Relaxed structures: F-43m ZnS(100) on Cmc21 Bi2SiO5(100)

2 cells of ZnS(100) on 1 of Bi2SiO5(100), with [001] along [001]; the film is strained by +1.8% and −1.1% in the plane and −0.3% along its normal. The learned potential PET-MAD placed the film on the substrate, for up to three pairs of terminations. DFT then relaxed up to 6 Å on each side of the interface, with the rest of the substrate held and the rest of the film rigid, and the same atoms of each slab alone.

The interface (12 Bi, 30 O, 14 S, 6 Si and 14 Zn atoms), relaxed in r2SCAN+rVV10:
76
Lattice="5.3101 0 0 0 5.467 0 0 0 56" pbc="T T F"
O 4.332 0.545 7.084
O 1.677 4.925 7.084
Bi 2.576 0.997 8.073
Bi 5.229 4.471 8.071
O 0.497 0.622 9.509
O 3.154 4.851 9.511
O 4.14 2.574 10.415
O 1.484 2.9 10.415
Si 0.269 1.761 10.627
Si 2.924 3.71 10.627
O 0.339 1.185 12.133
O 2.995 4.289 12.13
Bi 2.676 1.211 13.146
Bi 0.021 4.256 13.146
O 4.106 0.052 14.428
O 1.451 2.681 14.44
O 4.106 2.786 14.44
O 1.451 5.415 14.428
Bi 0.021 1.523 15.723
Bi 2.676 3.944 15.723
O 3.047 1.783 16.829
O 0.392 3.684 16.829
O 1.522 0.13 18.218
Si 2.939 0.979 18.218
Si 0.284 4.488 18.218
O 4.177 5.337 18.218
O 3.047 1.783 19.607
O 0.392 3.684 19.607
Bi 0.021 1.523 20.713
Bi 2.676 3.944 20.713
O 4.106 0.052 22.007
O 1.451 2.681 21.995
O 4.106 2.786 21.995
O 1.451 5.415 22.007
Bi 2.676 1.211 23.29
Bi 0.021 4.256 23.29
O 2.996 4.368 24.258
O 0.35 1.035 24.415
Si 2.906 3.743 25.741
Si 0.251 1.813 25.822
O 4.118 2.611 25.904
O 1.476 2.929 25.894
O 3.065 4.802 26.922
O 0.425 0.931 27.175
Bi 2.285 0.891 28.263
Bi 4.937 3.914 28.815
O 1.455 4.777 29.283
S 0.862 2.199 30.295
O 3.868 4.983 30.302
Zn 2.322 3.958 31.137
Zn 4.812 0.766 31.513
S 3.524 2.34 32.607
S 0.993 4.998 32.735
Zn 2.279 0.972 34.025
Zn 4.917 3.6 33.988
S 3.612 5.024 35.325
S 0.935 2.292 35.363
Zn 4.929 0.924 36.68
Zn 2.273 3.658 36.68
S 3.601 2.291 38.019
S 0.946 5.024 38.019
Zn 2.273 0.924 39.357
Zn 4.929 3.658 39.357
S 0.946 2.291 40.695
S 3.601 5.024 40.695
Zn 4.929 0.924 42.034
Zn 2.273 3.658 42.034
S 3.6 2.29 43.384
S 0.945 5.024 43.355
Zn 2.254 0.905 44.707
Zn 4.941 3.679 44.705
S 0.943 2.294 46.044
S 3.601 5.027 46.066
Zn 4.606 1.251 47.313
Zn 2.592 3.343 47.31
S 3.592 2.291 48.918

The strained slab of F-43m ZnS(100) alone (14 S and 14 Zn atoms), relaxed in r2SCAN+rVV10:
28
Lattice="5.3101 0 0 0 5.467 0 0 0 33.6" pbc="T T F"
S 0.94 2.29 7.221
Zn 5.252 1.248 8.839
Zn 1.943 3.323 8.841
S 3.597 2.286 10.114
S 0.942 5.02 10.089
Zn 2.284 0.898 11.451
Zn 4.91 3.674 11.451
S 0.941 2.286 12.776
S 3.597 5.019 12.798
Zn 4.924 0.919 14.122
Zn 2.269 3.653 14.122
S 3.596 2.286 15.46
S 0.941 5.019 15.46
Zn 2.269 0.919 16.799
Zn 4.924 3.653 16.799
S 0.941 2.286 18.137
S 3.596 5.019 18.137
Zn 4.924 0.919 19.475
Zn 2.269 3.653 19.475
S 3.595 2.285 20.825
S 0.941 5.019 20.797
Zn 2.249 0.9 22.148
Zn 4.936 3.674 22.147
S 0.938 2.289 23.486
S 3.596 5.022 23.508
Zn 4.601 1.246 24.755
Zn 2.588 3.338 24.751
S 3.587 2.286 26.36

The interface (12 Bi, 30 O, 14 S, 6 Si and 14 Zn atoms), relaxed in r2SCAN+rVV10:
76
Lattice="5.3101 0 0 0 5.467 0 0 0 56" pbc="T T F"
O 4.332 0.545 7.386
O 1.677 4.925 7.387
Bi 2.576 0.997 8.375
Bi 5.229 4.471 8.374
O 0.497 0.622 9.811
O 3.154 4.851 9.813
O 4.14 2.574 10.717
O 1.484 2.9 10.717
Si 0.269 1.761 10.929
Si 2.924 3.71 10.929
O 0.339 1.185 12.435
O 2.995 4.289 12.433
Bi 2.676 1.211 13.448
Bi 0.021 4.256 13.448
O 4.106 0.052 14.73
O 1.451 2.681 14.742
O 4.106 2.786 14.742
O 1.451 5.415 14.73
Bi 0.021 1.523 16.025
Bi 2.676 3.944 16.025
O 3.047 1.783 17.131
O 0.392 3.684 17.131
O 1.522 0.13 18.52
Si 2.939 0.979 18.52
Si 0.284 4.488 18.52
O 4.177 5.337 18.52
O 3.047 1.783 19.909
O 0.392 3.684 19.909
Bi 0.021 1.523 21.015
Bi 2.676 3.944 21.015
O 4.106 0.052 22.31
O 1.451 2.681 22.298
O 4.106 2.786 22.298
O 1.451 5.415 22.31
Bi 2.676 1.211 23.592
Bi 0.021 4.256 23.592
O 0.343 1.046 24.576
O 3.059 4.475 24.775
Si 0.267 1.69 26.054
O 1.505 2.805 26.142
Si 2.937 3.629 26.136
O 4.13 2.479 26.182
O 0.452 0.654 27.268
O 3.072 4.43 27.538
Bi 2.51 0.866 28.221
O 4.149 0.819 29.781
Bi 5.115 4.441 29.868
O 1.683 5.326 29.936
Zn 2.904 0.725 31.348
S 1.595 2.299 32.208
S 4.408 4.799 32.408
Zn 0.47 0.846 33.612
Zn 2.989 3.388 33.664
S 4.387 2.108 34.995
S 1.74 4.878 34.965
Zn 3.06 0.749 36.327
Zn 0.407 3.507 36.306
S 1.734 2.127 37.654
S 4.389 4.861 37.654
Zn 0.407 0.761 38.992
Zn 3.062 3.494 38.992
S 4.389 2.127 40.331
S 1.734 4.861 40.331
Zn 3.062 0.761 41.669
Zn 0.407 3.494 41.669
S 1.734 2.127 43.007
S 4.389 4.861 43.007
Zn 0.404 0.762 44.325
Zn 3.06 3.495 44.344
S 4.398 2.121 45.68
S 1.718 4.867 45.679
Zn 3.054 0.764 47.018
Zn 0.402 3.496 47.037
S 1.884 2.273 48.415
S 4.238 4.727 48.408
Zn 0.408 0.763 48.605

The strained slab of F-43m ZnS(100) alone (14 S and 14 Zn atoms), relaxed in r2SCAN+rVV10:
28
Lattice="5.3101 0 0 0 5.467 0 0 0 30.24" pbc="T T F"
Zn 3.058 0.768 6.845
S 1.582 2.275 7.04
S 4.538 4.728 7.037
Zn 0.407 0.765 8.429
Zn 3.064 3.498 8.411
S 4.377 2.125 9.774
S 1.749 4.873 9.773
Zn 3.063 0.765 11.12
Zn 0.408 3.499 11.098
S 1.734 2.131 12.445
S 4.389 4.865 12.445
Zn 0.406 0.764 13.783
Zn 3.061 3.498 13.783
S 4.389 2.131 15.121
S 1.734 4.865 15.121
Zn 3.061 0.764 16.46
Zn 0.406 3.498 16.46
S 1.734 2.131 17.798
S 4.389 4.865 17.798
Zn 0.404 0.765 19.115
Zn 3.06 3.499 19.135
S 4.398 2.125 20.47
S 1.718 4.871 20.47
Zn 3.054 0.767 21.809
Zn 0.402 3.5 21.827
S 1.883 2.277 23.206
S 4.237 4.731 23.199
Zn 0.408 0.766 23.395
